Relaxed structures from a DFT study of the reaction SiH2Cl2(g) → SiH2Cl* + Cl* (dissociative adsorption) at the two atoms of one dimer (bare Si and bare Si) on otherwise H-covered Si0.75Ge0.25(001)-2×1

They can include metastable forms and reference structures, such as a clean host or a free molecule. Learned potentials proposed many of the starting structures, and made any amorphous part.

A slab (Cl2Ge27H48Si86), relaxed in r2SCAN+rVV10 with the first 64 atoms held:
163
Lattice="15.5313 0 0 0 15.5313 0 0 0 27.5" pbc="T T F"
H 1.941 0.808 6.032
H 5.824 0.808 6.032
H 9.707 0.808 6.032
H 13.59 0.77 6
H 1.941 3.074 6.032
H 5.824 3.074 6.032
H 9.707 3.074 6.032
H 13.59 3.112 6
H 1.941 4.691 6.032
H 5.824 4.691 6.032
H 9.707 4.653 6
H 13.59 4.653 6
H 1.941 6.957 6.032
H 5.824 6.957 6.032
H 9.707 6.995 6
H 13.59 6.995 6
H 1.941 8.536 6
H 5.824 8.574 6.032
H 9.707 8.574 6.032
H 13.59 8.574 6.032
H 5.824 10.84 6.032
H 9.707 10.84 6.032
H 13.59 10.84 6.032
H 1.941 10.878 6
H 1.941 12.457 6.032
H 5.824 12.457 6.032
H 9.707 12.457 6.032
H 13.59 12.457 6.032
H 1.941 14.723 6.032
H 5.824 14.723 6.032
H 9.707 14.723 6.032
H 13.59 14.723 6.032
Si 1.941 1.941 7
Si 5.824 1.941 7
Si 9.707 1.941 7
Ge 13.59 1.941 7
Si 1.941 5.824 7
Si 5.824 5.824 7
Ge 9.707 5.824 7
Ge 13.59 5.824 7
Ge 1.941 9.707 7
Si 5.824 9.707 7
Si 9.707 9.707 7
Si 13.59 9.707 7
Si 1.941 13.59 7
Si 5.824 13.59 7
Si 9.707 13.59 7
Si 13.59 13.59 7
Si 0 1.941 8.373
Ge 3.883 1.941 8.373
Si 7.766 1.941 8.373
Si 11.649 1.941 8.373
Ge 0 5.824 8.373
Si 3.883 5.824 8.373
Si 7.766 5.824 8.373
Si 11.649 5.824 8.373
Si 0 9.707 8.373
Si 3.883 9.707 8.373
Si 7.766 9.707 8.373
Si 11.649 9.707 8.373
Ge 0 13.59 8.373
Ge 3.883 13.59 8.373
Si 7.766 13.59 8.373
Si 11.649 13.59 8.373
Si 7.733 0 9.73
Si 3.904 3.909 9.744
Si 7.714 3.886 9.711
Si 11.702 3.88 9.704
Si 15.505 3.857 9.748
Si 0.004 7.791 9.737
Si 3.905 7.768 9.726
Si -0.001 11.623 9.736
Si 3.898 11.623 9.738
Si 7.756 11.65 9.706
Si 11.67 11.651 9.707
Ge 11.679 -0.001 9.765
Si 15.502 0.025 9.752
Ge 7.724 7.763 9.768
Ge 11.653 7.767 9.757
Ge 3.911 15.528 9.813
Si 9.672 -0.001 11.04
Si 1.937 3.882 11.02
Ge 9.713 3.884 11.008
Si 1.951 7.77 11.022
Si 1.947 11.637 11.027
Si 9.713 11.665 10.982
Si 1.902 0.005 11.066
Si 9.694 7.777 11.097
Si 13.619 0.007 11.208
Si 13.586 3.845 11.161
Si 5.82 3.891 11.151
Si 5.78 7.766 11.185
Ge 13.626 7.793 11.211
Ge 5.838 11.662 11.183
Ge 13.597 11.653 11.182
Si 5.863 15.51 11.208
Si 9.7 1.926 12.349
Si 1.929 1.956 12.347
Si 1.926 5.822 12.329
Si 1.94 9.702 12.348
Si 9.694 9.755 12.335
Si 1.939 13.579 12.342
Si 9.687 13.582 12.316
Si 9.7 5.829 12.385
Si 13.557 1.939 12.586
Ge 5.796 1.951 12.593
Ge 5.801 5.82 12.611
Ge 13.602 5.784 12.624
Si 13.603 9.726 12.647
Si 5.841 13.606 12.622
Si 13.628 13.611 12.595
Ge 5.845 9.679 12.653
Si 11.521 1.935 13.825
Si 3.727 1.97 13.846
Si 3.723 5.817 13.842
Si 11.54 9.761 13.83
Si 0.123 13.574 13.843
Si 3.774 13.592 13.817
Si 7.894 13.569 13.837
Ge 11.55 13.591 13.834
Ge 7.879 1.919 13.896
Ge 0.077 1.955 13.87
Si 0.145 5.82 13.864
Si 11.537 5.776 13.888
Ge 7.892 5.895 13.942
Si 0.122 9.71 13.86
Si 3.746 9.679 13.856
Si 7.939 9.673 13.895
Si 10.6 7.782 14.637
Ge 3.149 0.001 15.082
Si 10.917 0.017 15.065
Si 10.948 3.843 15.093
Si 0.743 3.909 15.102
Si 3.145 3.894 15.072
Si 3.146 7.75 15.059
Si 0.745 7.766 15.054
Si 0.709 11.647 15.071
Ge 3.157 11.648 15.087
Si 8.481 11.644 15.063
Si 10.885 11.645 15.082
Si 0.705 15.501 15.072
Si 8.514 15.473 15.081
Ge 8.512 3.884 15.188
Si 8.406 7.83 15.313
H 13.497 6.17 16.321
H 11.567 3.812 16.449
H 11.466 0.017 16.453
H 0.208 3.929 16.497
H 3.703 3.896 16.457
H 0.249 7.75 16.463
H 3.669 7.738 16.457
H 0.17 11.649 16.463
H 11.439 11.642 16.467
H 3.708 11.669 16.521
H 7.961 11.676 16.462
H 7.992 15.449 16.479
H 0.172 15.488 16.466
H 3.704 15.525 16.514
H 8.008 3.852 16.639
Cl 13.024 8.892 17.152
Si 13.243 6.899 17.579
Cl 11.496 6.217 18.382
H 14.322 6.739 18.567

A slab (Cl2Ge27H48Si86), relaxed in r2SCAN+rVV10 with the first 64 atoms held:
163
Lattice="15.5313 0 0 0 15.5313 0 0 0 27.5" pbc="T T F"
H 1.941 0.808 6.032
H 5.824 0.808 6.032
H 9.707 0.808 6.032
H 13.59 0.77 6
H 1.941 3.074 6.032
H 5.824 3.074 6.032
H 9.707 3.074 6.032
H 13.59 3.112 6
H 1.941 4.691 6.032
H 5.824 4.691 6.032
H 9.707 4.653 6
H 13.59 4.653 6
H 1.941 6.957 6.032
H 5.824 6.957 6.032
H 9.707 6.995 6
H 13.59 6.995 6
H 1.941 8.536 6
H 5.824 8.574 6.032
H 9.707 8.574 6.032
H 13.59 8.574 6.032
H 5.824 10.84 6.032
H 9.707 10.84 6.032
H 13.59 10.84 6.032
H 1.941 10.878 6
H 1.941 12.457 6.032
H 5.824 12.457 6.032
H 9.707 12.457 6.032
H 13.59 12.457 6.032
H 1.941 14.723 6.032
H 5.824 14.723 6.032
H 9.707 14.723 6.032
H 13.59 14.723 6.032
Si 1.941 1.941 7
Si 5.824 1.941 7
Si 9.707 1.941 7
Ge 13.59 1.941 7
Si 1.941 5.824 7
Si 5.824 5.824 7
Ge 9.707 5.824 7
Ge 13.59 5.824 7
Ge 1.941 9.707 7
Si 5.824 9.707 7
Si 9.707 9.707 7
Si 13.59 9.707 7
Si 1.941 13.59 7
Si 5.824 13.59 7
Si 9.707 13.59 7
Si 13.59 13.59 7
Si 0 1.941 8.373
Ge 3.883 1.941 8.373
Si 7.766 1.941 8.373
Si 11.649 1.941 8.373
Ge 0 5.824 8.373
Si 3.883 5.824 8.373
Si 7.766 5.824 8.373
Si 11.649 5.824 8.373
Si 0 9.707 8.373
Si 3.883 9.707 8.373
Si 7.766 9.707 8.373
Si 11.649 9.707 8.373
Ge 0 13.59 8.373
Ge 3.883 13.59 8.373
Si 7.766 13.59 8.373
Si 11.649 13.59 8.373
Si 7.734 0 9.731
Si 3.903 3.909 9.745
Si 7.711 3.886 9.712
Si 11.699 3.879 9.701
Si 15.506 3.856 9.745
Si 0.005 7.792 9.737
Si 3.906 7.768 9.728
Si 0.002 11.623 9.734
Si 3.901 11.623 9.738
Si 7.756 11.648 9.71
Si 11.668 11.652 9.704
Ge 11.679 -0.001 9.765
Si 15.502 0.026 9.751
Ge 7.724 7.764 9.772
Ge 11.65 7.767 9.757
Ge 3.912 15.528 9.813
Si 9.673 -0.001 11.041
Si 1.937 3.883 11.02
Ge 9.711 3.882 11.005
Si 1.953 7.769 11.023
Si 1.951 11.638 11.025
Si 9.715 11.661 10.984
Si 1.902 0.006 11.064
Si 9.693 7.776 11.104
Si 13.619 0.009 11.205
Si 13.585 3.839 11.152
Si 5.817 3.894 11.157
Si 5.78 7.766 11.192
Ge 13.624 7.792 11.207
Ge 5.837 11.657 11.19
Ge 13.596 11.659 11.172
Si 5.864 15.509 11.21
Si 1.929 1.956 12.344
Si 1.925 5.822 12.332
Si 1.948 9.704 12.346
Si 9.7 9.754 12.347
Si 1.94 13.58 12.339
Si 9.688 13.581 12.316
Si 9.702 1.926 12.35
Si 9.698 5.822 12.385
Si 13.556 1.939 12.584
Ge 5.795 1.951 12.595
Ge 5.791 5.823 12.624
Ge 13.604 5.773 12.609
Si 13.607 9.735 12.63
Si 5.842 13.605 12.624
Si 13.629 13.614 12.59
Ge 5.839 9.676 12.669
Si 11.523 1.936 13.829
Si 3.724 1.971 13.846
Si 0.12 9.716 13.837
Si 11.561 9.773 13.835
Si 0.122 13.577 13.839
Si 3.773 13.593 13.817
Si 7.897 13.568 13.839
Ge 11.553 13.595 13.831
Ge 7.879 1.917 13.896
Ge 0.077 1.955 13.866
Si 0.135 5.817 13.855
Si 3.711 5.824 13.858
Si 11.546 5.759 13.872
Ge 7.887 5.882 13.947
Si 3.737 9.673 13.878
Si 7.94 9.685 13.906
Si 10.647 7.775 14.61
Si 0.691 7.771 15.045
Ge 3.146 0.001 15.081
Si 10.918 0.017 15.065
Si 10.95 3.843 15.098
Si 0.734 3.91 15.099
Si 3.136 3.891 15.075
Si 3.091 7.749 15.074
Si 0.703 11.647 15.061
Ge 3.15 11.653 15.09
Si 8.491 11.652 15.075
Si 10.895 11.655 15.086
Si 0.702 15.502 15.069
Si 8.516 15.472 15.081
Ge 8.515 3.876 15.193
Si 8.464 7.824 15.263
H 0.144 7.771 16.435
H 11.468 0.014 16.453
H 11.558 3.834 16.461
H 0.198 3.924 16.492
H 3.688 3.879 16.462
H 3.565 7.728 16.483
H 0.158 11.645 16.451
H 3.685 11.692 16.528
H 7.985 11.695 16.478
H 11.449 11.65 16.472
H 7.994 15.448 16.479
H 0.168 15.487 16.462
H 3.701 15.524 16.513
H 8.017 3.839 16.646
Cl 5.81 9.524 17.421
Cl 5.912 6.159 17.562
Si 6.448 7.901 18.491
H 7.912 7.952 18.618
H 5.76 7.937 19.793

A slab (Cl2Ge27H48Si86), relaxed in r2SCAN+rVV10 with the first 64 atoms held:
163
Lattice="15.5313 0 0 0 15.5313 0 0 0 27.5" pbc="T T F"
H 1.941 0.808 6.032
H 5.824 0.808 6.032
H 9.707 0.808 6.032
H 13.59 0.77 6
H 1.941 3.074 6.032
H 5.824 3.074 6.032
H 9.707 3.074 6.032
H 13.59 3.112 6
H 1.941 4.691 6.032
H 5.824 4.691 6.032
H 9.707 4.653 6
H 13.59 4.653 6
H 1.941 6.957 6.032
H 5.824 6.957 6.032
H 9.707 6.995 6
H 13.59 6.995 6
H 1.941 8.536 6
H 5.824 8.574 6.032
H 9.707 8.574 6.032
H 13.59 8.574 6.032
H 5.824 10.84 6.032
H 9.707 10.84 6.032
H 13.59 10.84 6.032
H 1.941 10.878 6
H 1.941 12.457 6.032
H 5.824 12.457 6.032
H 9.707 12.457 6.032
H 13.59 12.457 6.032
H 1.941 14.723 6.032
H 5.824 14.723 6.032
H 9.707 14.723 6.032
H 13.59 14.723 6.032
Si 1.941 1.941 7
Si 5.824 1.941 7
Si 9.707 1.941 7
Ge 13.59 1.941 7
Si 1.941 5.824 7
Si 5.824 5.824 7
Ge 9.707 5.824 7
Ge 13.59 5.824 7
Ge 1.941 9.707 7
Si 5.824 9.707 7
Si 9.707 9.707 7
Si 13.59 9.707 7
Si 1.941 13.59 7
Si 5.824 13.59 7
Si 9.707 13.59 7
Si 13.59 13.59 7
Si 0 1.941 8.373
Ge 3.883 1.941 8.373
Si 7.766 1.941 8.373
Si 11.649 1.941 8.373
Ge 0 5.824 8.373
Si 3.883 5.824 8.373
Si 7.766 5.824 8.373
Si 11.649 5.824 8.373
Si 0 9.707 8.373
Si 3.883 9.707 8.373
Si 7.766 9.707 8.373
Si 11.649 9.707 8.373
Ge 0 13.59 8.373
Ge 3.883 13.59 8.373
Si 7.766 13.59 8.373
Si 11.649 13.59 8.373
Si 7.735 0 9.731
Si 3.901 3.908 9.743
Si 7.712 3.886 9.71
Si 11.702 3.879 9.702
Si 15.505 3.857 9.747
Si 0.003 7.792 9.738
Si 3.905 7.768 9.726
Si 0 11.623 9.736
Si 3.9 11.623 9.738
Si 7.758 11.648 9.709
Si 11.669 11.651 9.706
Ge 11.68 -0.001 9.764
Si 15.501 0.026 9.752
Ge 7.725 7.764 9.77
Ge 11.651 7.767 9.758
Ge 3.91 15.528 9.812
Si 9.675 0 11.039
Si 1.936 3.884 11.021
Ge 9.712 3.88 11.003
Si 1.952 7.77 11.022
Si 1.95 11.638 11.026
Si 9.716 11.66 10.986
Si 1.902 0.006 11.064
Si 9.694 7.779 11.104
Si 13.618 0.008 11.208
Si 13.586 3.842 11.158
Si 5.816 3.891 11.151
Si 5.78 7.768 11.188
Ge 13.623 7.793 11.212
Ge 5.838 11.659 11.187
Ge 13.596 11.656 11.179
Si 5.863 15.51 11.206
Si 9.703 1.926 12.35
Si 1.929 1.957 12.345
Si 1.923 5.824 12.33
Si 1.946 9.703 12.347
Si 1.94 13.581 12.34
Si 9.691 13.583 12.312
Si 9.703 5.822 12.378
Si 9.697 9.754 12.352
Si 13.555 1.94 12.587
Ge 5.794 1.951 12.592
Ge 5.79 5.821 12.61
Ge 13.604 5.779 12.62
Si 13.604 9.731 12.645
Si 5.841 13.607 12.62
Si 13.627 13.613 12.594
Ge 5.842 9.677 12.664
Si 11.521 1.936 13.831
Si 3.726 1.972 13.845
Si 3.714 5.823 13.848
Si 0.125 9.712 13.848
Si 0.123 13.577 13.839
Si 3.774 13.594 13.816
Si 7.896 13.57 13.827
Ge 11.55 13.592 13.835
Ge 7.878 1.915 13.893
Ge 0.078 1.956 13.868
Si 0.141 5.821 13.863
Si 11.539 5.765 13.88
Ge 7.886 5.881 13.926
Si 3.741 9.676 13.869
Si 7.935 9.684 13.91
Si 11.55 9.769 13.851
Si 10.622 7.774 14.627
Ge 3.148 0.002 15.08
Si 10.915 0.016 15.066
Si 10.943 3.844 15.098
Si 0.739 3.91 15.101
Si 3.141 3.895 15.071
Si 3.121 7.75 15.073
Si 0.715 7.771 15.06
Si 0.707 11.649 15.063
Ge 3.154 11.653 15.087
Si 8.478 11.66 15.071
Si 10.883 11.656 15.096
Si 0.704 15.502 15.069
Si 8.513 15.47 15.078
Ge 8.508 3.88 15.183
Si 8.431 7.812 15.27
H 0.168 7.769 16.45
H 11.462 0.015 16.455
H 11.545 3.833 16.463
H 0.205 3.924 16.495
H 3.699 3.894 16.456
H 3.648 7.73 16.47
H 0.166 11.649 16.454
H 3.693 11.686 16.525
H 7.947 11.732 16.461
H 11.436 11.659 16.482
H 7.987 15.444 16.474
H 0.171 15.488 16.463
H 3.703 15.526 16.512
H 7.998 3.853 16.632
Cl 6.007 9.567 17.744
H 7.714 7.376 18.534
Cl 9.256 9.81 18.576
Si 7.514 8.789 18.888
H 7.137 8.983 20.3
